Relaxed surfaces of CoPd2Te2 (Ibam)

Miller indices refer to the conventional cell with roughly a = 6.3 Å, b = 11.2 Å, c = 5.2 Å. A slab's termination, or an adsorbate's site, needn't be the most stable one. Unless it was free, the lattice is the bulk crystal's, which may come from another functional.

A (100) slab (12 Co, 24 Pd and 24 Te atoms), relaxed in RPBE with the first 28 atoms held:
60
Lattice="10.5863 0 0 0.0012 11.3278 0 0 0 23.0143" pbc="T T F"
Co 1.425 11.298 6.134
Co 3.868 11.299 6.133
Co 6.718 11.298 6.134
Co 9.161 11.299 6.133
Pd 2.645 4.509 6.933
Pd 7.938 4.509 6.933
Pd 5.292 6.869 6.958
Pd 10.585 6.869 6.958
Te 2.645 1.763 7.25
Te 7.939 1.763 7.25
Te 5.292 9.634 7.228
Te 10.586 9.634 7.228
Te 5.292 4.135 7.536
Te 10.585 4.135 7.536
Te 2.645 7.222 7.564
Te 7.939 7.222 7.564
Pd 5.292 1.256 8.236
Pd 10.585 1.256 8.236
Pd 2.647 10.068 8.268
Pd 7.94 10.068 8.268
Co 1.322 5.664 9.084
Co 3.969 5.664 9.083
Co 6.616 5.664 9.084
Co 9.262 5.664 9.083
Pd 2.643 1.2 9.929
Pd 7.936 1.2 9.929
Pd 5.293 10.129 9.929
Pd 10.586 10.129 9.929
Te 2.646 4.073 10.483
Te 7.939 4.073 10.483
Te 5.292 7.257 10.479
Te 10.585 7.257 10.479
Te 5.29 1.656 10.871
Te 10.583 1.656 10.871
Te 2.645 9.656 10.89
Te 7.938 9.656 10.89
Pd 5.293 4.487 11.491
Pd 10.586 4.487 11.491
Pd 2.644 6.83 11.49
Pd 7.937 6.83 11.49
Co 1.321 0 12.192
Co 3.966 0 12.192
Co 6.615 0 12.192
Co 9.259 0 12.192
Pd 2.644 4.361 13.176
Pd 7.938 4.361 13.176
Pd 5.291 6.966 13.169
Pd 10.584 6.966 13.169
Te 2.644 1.568 13.74
Te 7.937 1.568 13.74
Te 5.291 9.765 13.745
Te 10.584 9.765 13.745
Pd 5.29 1.357 14.194
Pd 10.584 1.357 14.194
Te 5.291 4.193 14.161
Te 10.584 4.193 14.161
Te 2.645 7.123 14.159
Te 7.938 7.123 14.159
Pd 2.645 9.962 14.197
Pd 7.938 9.962 14.197

A (100) slab (12 Co, 24 Pd and 24 Te atoms), relaxed in RPBE with the first 32 atoms held:
60
Lattice="10.5863 0 0 0.0012 11.3278 0 0 0 23.0143" pbc="T T F"
Pd 5.29 1.376 6.295
Pd 10.584 1.376 6.295
Pd 2.645 9.953 6.293
Pd 7.938 9.953 6.293
Te 5.291 4.207 6.399
Te 10.584 4.207 6.399
Te 2.645 7.119 6.4
Te 7.938 7.119 6.4
Te 2.644 1.578 6.738
Te 7.937 1.578 6.738
Te 5.291 9.757 6.739
Te 10.584 9.757 6.739
Pd 2.644 4.369 7.371
Pd 7.938 4.369 7.371
Pd 5.291 6.963 7.373
Pd 10.584 6.963 7.373
Co 1.322 0.003 8.277
Co 3.965 0.003 8.277
Co 6.615 0.003 8.277
Co 9.259 0.003 8.277
Pd 5.293 4.465 9.083
Pd 10.586 4.465 9.083
Pd 2.644 6.864 9.083
Pd 7.937 6.864 9.083
Te 5.29 1.621 9.615
Te 10.583 1.621 9.615
Te 2.645 9.708 9.615
Te 7.938 9.708 9.615
Te 2.646 4.044 10.054
Te 7.939 4.044 10.054
Te 5.292 7.284 10.054
Te 10.585 7.284 10.054
Pd 2.643 1.214 10.676
Pd 7.936 1.214 10.676
Pd 5.293 10.126 10.693
Pd 10.586 10.126 10.693
Co 1.323 5.666 11.377
Co 3.968 5.666 11.378
Co 6.617 5.666 11.377
Co 9.261 5.666 11.378
Pd 2.647 10.065 12.244
Pd 7.94 10.065 12.244
Pd 5.292 1.272 12.296
Pd 10.585 1.272 12.296
Te 5.292 4.145 12.942
Te 10.585 4.145 12.942
Te 2.645 7.221 12.904
Te 7.939 7.221 12.904
Te 2.645 1.805 13.311
Te 7.939 1.805 13.311
Te 5.292 9.604 13.348
Te 10.586 9.604 13.348
Pd 5.292 6.842 13.541
Pd 10.585 6.842 13.541
Pd 2.645 4.55 13.571
Pd 7.938 4.55 13.571
Co 1.46 11.28 14.368
Co 3.833 11.281 14.368
Co 6.754 11.28 14.368
Co 9.126 11.281 14.368

A (100) slab with S added as an adsorbate (12 Co, 24 Pd, 1 S and 24 Te atoms), relaxed in RPBE with the first 32 atoms held:
61
Lattice="10.5863 0 0 0.0012 11.3278 0 0 0 23.0143" pbc="T T F"
Pd 5.29 1.376 6.295
Pd 10.584 1.376 6.295
Pd 2.645 9.953 6.293
Pd 7.938 9.953 6.293
Te 5.291 4.207 6.399
Te 10.584 4.207 6.399
Te 2.645 7.119 6.4
Te 7.938 7.119 6.4
Te 2.644 1.578 6.738
Te 7.937 1.578 6.738
Te 5.291 9.757 6.739
Te 10.584 9.757 6.739
Pd 2.644 4.369 7.371
Pd 7.938 4.369 7.371
Pd 5.291 6.963 7.373
Pd 10.584 6.963 7.373
Co 1.322 0.003 8.277
Co 3.965 0.003 8.277
Co 6.615 0.003 8.277
Co 9.259 0.003 8.277
Pd 5.293 4.465 9.083
Pd 10.586 4.465 9.083
Pd 2.644 6.864 9.083
Pd 7.937 6.864 9.083
Te 5.29 1.621 9.615
Te 10.583 1.621 9.615
Te 2.645 9.708 9.615
Te 7.938 9.708 9.615
Te 2.646 4.044 10.054
Te 7.939 4.044 10.054
Te 5.292 7.284 10.054
Te 10.585 7.284 10.054
Pd 2.643 1.213 10.62
Pd 7.936 1.2 10.71
Pd 5.3 10.119 10.666
Pd 10.578 10.119 10.666
Co 1.323 5.667 11.382
Co 3.968 5.667 11.383
Co 6.614 5.661 11.383
Co 9.263 5.661 11.384
Pd 2.647 10.072 12.236
Pd 0.039 1.249 12.28
Pd 5.252 1.249 12.28
Pd 7.94 10.08 12.317
Te 0 4.11 12.914
Te 5.291 4.11 12.914
Te 2.645 7.225 12.916
Te 7.939 7.184 12.944
Te 2.645 1.744 13.247
Te 5.345 9.584 13.307
Te 10.533 9.584 13.307
Te 7.939 1.655 13.389
Pd 7.938 4.441 13.52
Pd 2.645 4.508 13.535
Pd 0.01 6.819 13.546
Pd 5.281 6.819 13.546
Co 1.313 11.315 14.446
Co 3.981 11.315 14.447
Co 6.385 0.098 14.48
Co 9.493 0.099 14.48
S 2.647 10.481 15.795

A (100) slab (12 Co, 24 Pd and 24 Te atoms), relaxed in RPBE with the first 32 atoms held:
60
Lattice="10.5863 0 0 0.0012 11.3278 0 0 0 23.0143" pbc="T T F"
Pd 5.29 1.376 6.295
Pd 10.584 1.376 6.295
Pd 2.645 9.953 6.293
Pd 7.938 9.953 6.293
Te 5.291 4.207 6.399
Te 10.584 4.207 6.399
Te 2.645 7.119 6.4
Te 7.938 7.119 6.4
Te 2.644 1.578 6.738
Te 7.937 1.578 6.738
Te 5.291 9.757 6.739
Te 10.584 9.757 6.739
Pd 2.644 4.369 7.371
Pd 7.938 4.369 7.371
Pd 5.291 6.963 7.373
Pd 10.584 6.963 7.373
Co 1.322 0.003 8.277
Co 3.965 0.003 8.277
Co 6.615 0.003 8.277
Co 9.259 0.003 8.277
Pd 5.293 4.465 9.083
Pd 10.586 4.465 9.083
Pd 2.644 6.864 9.083
Pd 7.937 6.864 9.083
Te 5.29 1.621 9.615
Te 10.583 1.621 9.615
Te 2.645 9.708 9.615
Te 7.938 9.708 9.615
Te 2.646 4.044 10.054
Te 7.939 4.044 10.054
Te 5.292 7.284 10.054
Te 10.585 7.284 10.054
Pd 2.643 1.192 10.644
Pd 5.307 10.113 10.682
Pd 10.572 10.113 10.682
Pd 7.936 1.201 10.763
Co 1.319 5.658 11.378
Co 3.972 5.658 11.378
Co 6.617 5.666 11.382
Co 9.26 5.666 11.382
Pd 0.041 1.266 12.24
Pd 5.25 1.266 12.24
Pd 2.647 10.014 12.26
Pd 7.94 10.072 12.345
Te 5.302 4.101 12.901
Te 10.576 4.101 12.901
Te 2.645 7.191 12.92
Te 7.939 7.175 12.958
Te 2.645 1.803 13.257
Te 5.302 9.514 13.318
Te 10.576 9.514 13.318
Te 7.939 1.647 13.468
Pd 7.938 4.444 13.532
Pd 2.645 4.528 13.559
Pd 0.009 6.769 13.578
Pd 5.282 6.769 13.578
Co 1.389 11.314 14.302
Co 3.904 11.315 14.303
Co 6.261 0.109 14.417
Co 9.617 0.11 14.418
